Relaxed structures: In0.875Ga0.125As/Al0.5Ga0.5As0.5Sb0.5 on In0.75Ga0.25As(001)

Each layer is strained to the substrate's lattice, and an alloy is one quasirandom cell.

Bulk In0.875Ga0.125As, strained in its (001) plane (16 As, 2 Ga and 14 In atoms), relaxed in r2SCAN+rVV10:
32
Lattice="8.4527 0 0 0 8.4527 0 0 0 12.1853" pbc="T T T"
Ga 4.25 4.247 0.731
In 8.439 4.246 0.734
In 4.243 8.435 0.733
In 8.435 8.429 0.733
As 2.215 4.241 2.164
As 6.244 4.227 2.194
As 6.34 0.001 2.285
As 2.112 8.446 2.256
In 2.132 2.138 3.778
In 6.322 2.136 3.786
In 2.131 6.32 3.772
In 6.321 6.318 3.779
As 8.443 2.123 5.331
As -0.001 6.329 5.302
As 4.225 6.34 5.331
As 4.236 2.113 5.36
In 4.248 4.244 6.884
In 8.429 4.243 6.877
In 4.246 8.435 6.89
In 8.428 8.434 6.884
As 2.12 0.001 8.407
As 2.111 4.226 8.377
As 6.339 4.323 8.469
As 6.325 8.352 8.497
In 2.137 2.131 9.93
In 6.319 2.128 9.928
In 2.132 6.322 9.929
Ga 6.321 6.319 9.931
As 8.355 6.337 11.336
As 0.002 2.111 11.424
As 4.322 6.246 11.423
As 4.229 2.212 11.512

Bulk Al0.5Ga0.5As0.5Sb0.5, strained in its (001) plane (8 Al, 8 As, 8 Ga and 8 Sb atoms), relaxed in r2SCAN+rVV10:
32
Lattice="8.4527 0 0 0 8.4527 0 0 0 11.6315" pbc="T T T"
Ga 4.136 4.227 0.635
Ga 0.108 4.337 0.722
Ga 4.22 8.444 0.72
Al 0.001 8.344 0.826
Sb 6.317 4.246 2.135
As 2.153 4.266 2.118
As 2.146 8.42 2.121
As 6.302 8.415 2.12
Al 2.126 2.115 3.399
Ga 6.333 1.995 3.527
Al 2.224 6.346 3.516
Al 6.211 6.458 3.63
Sb 0.037 2.067 5.022
Sb 4.195 2.089 5.039
Sb 0.027 6.377 5.025
As 4.18 6.38 5.034
Ga 4.221 4.337 6.441
Al 8.451 4.222 6.536
Al 4.11 8.339 6.551
Al 0.129 8.446 6.663
Sb 2.152 4.25 8.053
Sb 6.296 4.261 8.057
As 2.158 8.411 8.07
Sb 6.31 8.425 8.054
Ga 2.22 2.01 9.462
Ga 6.218 2.114 9.562
Al 2.124 6.444 9.575
Ga 6.335 6.349 9.656
Sb 0.024 2.094 10.953
As 4.186 2.082 10.961
As 0.031 6.378 10.962
As 4.203 6.366 10.96

A superlattice of the two layers (12 Al, 36 As, 15 Ga, 21 In and 12 Sb atoms), relaxed in r2SCAN:
96
Lattice="8.4527 0 0 0 8.4527 0 0 0 35.7225" pbc="T T T"
In 8.448 4.227 0.743
Ga 4.223 4.291 0.67
In 4.196 8.38 0.705
In 0.029 8.448 0.783
As 2.225 4.231 2.165
As 6.22 4.244 2.151
As 6.318 8.445 2.243
As 2.134 0.002 2.311
In 6.299 2.138 3.746
In 2.152 2.151 3.807
In 2.131 6.305 3.785
In 6.32 6.322 3.764
As 8.425 2.127 5.306
As 4.233 6.336 5.333
As 8.444 6.325 5.299
As 4.254 2.118 5.376
In 4.254 4.248 6.896
In 8.423 4.237 6.872
In 4.25 8.431 6.894
In 8.425 8.439 6.872
As 2.116 0.004 8.403
As 2.107 4.224 8.378
As 6.344 4.323 8.474
As 6.33 8.352 8.498
In 2.137 2.13 9.937
In 6.324 2.128 9.93
In 2.131 6.324 9.931
Ga 6.325 6.317 9.932
As 8.352 6.335 11.337
As 0 2.113 11.432
As 4.328 6.246 11.425
As 4.236 2.213 11.516
Ga 4.255 4.247 12.923
In 8.436 4.25 12.927
In 4.264 8.436 12.923
In 8.418 8.425 12.918
As 2.216 4.25 14.348
As 6.246 4.227 14.4
As 2.112 8.437 14.406
As 6.345 0.004 14.505
In 2.12 2.121 15.918
In 2.139 6.337 15.948
In 6.336 2.146 16.011
In 6.321 6.312 15.997
As 0.034 2.126 17.543
As 4.195 2.106 17.527
As 0.023 6.339 17.514
As 4.209 6.345 17.549
Ga 4.149 4.218 18.843
Ga 4.212 0.006 18.876
Ga 0.085 4.253 18.86
Al 0.013 8.441 18.868
As 2.119 8.439 20.238
As 6.331 8.436 20.226
As 2.13 4.249 20.264
Sb 6.33 4.229 20.316
Al 2.122 2.111 21.548
Al 2.195 6.354 21.631
Ga 6.336 1.976 21.685
Al 6.235 6.478 21.746
As 4.179 6.392 23.131
Sb 0.04 2.063 23.173
Sb 4.193 2.089 23.182
Sb 0.026 6.384 23.17
Ga 4.222 4.354 24.565
Al 8.449 4.224 24.672
Al 4.11 8.334 24.676
Al 0.135 8.446 24.807
Sb 2.151 4.252 26.183
Sb 6.295 4.264 26.192
As 2.163 8.405 26.199
Sb 6.311 8.424 26.182
Ga 2.219 2.003 27.591
Ga 6.215 2.109 27.695
Al 2.122 6.445 27.705
Ga 6.339 6.354 27.788
Sb 0.026 2.083 29.093
As 4.182 2.074 29.086
As 0.035 6.391 29.101
As 4.2 6.371 29.079
Ga 4.128 4.229 30.373
Ga 0.118 4.34 30.472
Ga 4.219 8.438 30.482
Al 0.003 8.341 30.626
Sb 6.312 4.251 31.847
As 2.161 4.266 31.872
As 2.169 8.409 31.915
As 6.279 8.403 31.911
Al 2.142 2.124 33.164
Ga 6.314 2.027 33.262
Al 2.256 6.323 33.311
Al 6.178 6.412 33.396
Sb 0.022 2.092 34.714
Sb 0.013 6.355 34.717
Sb 4.207 2.182 34.806
As 4.195 6.259 34.862
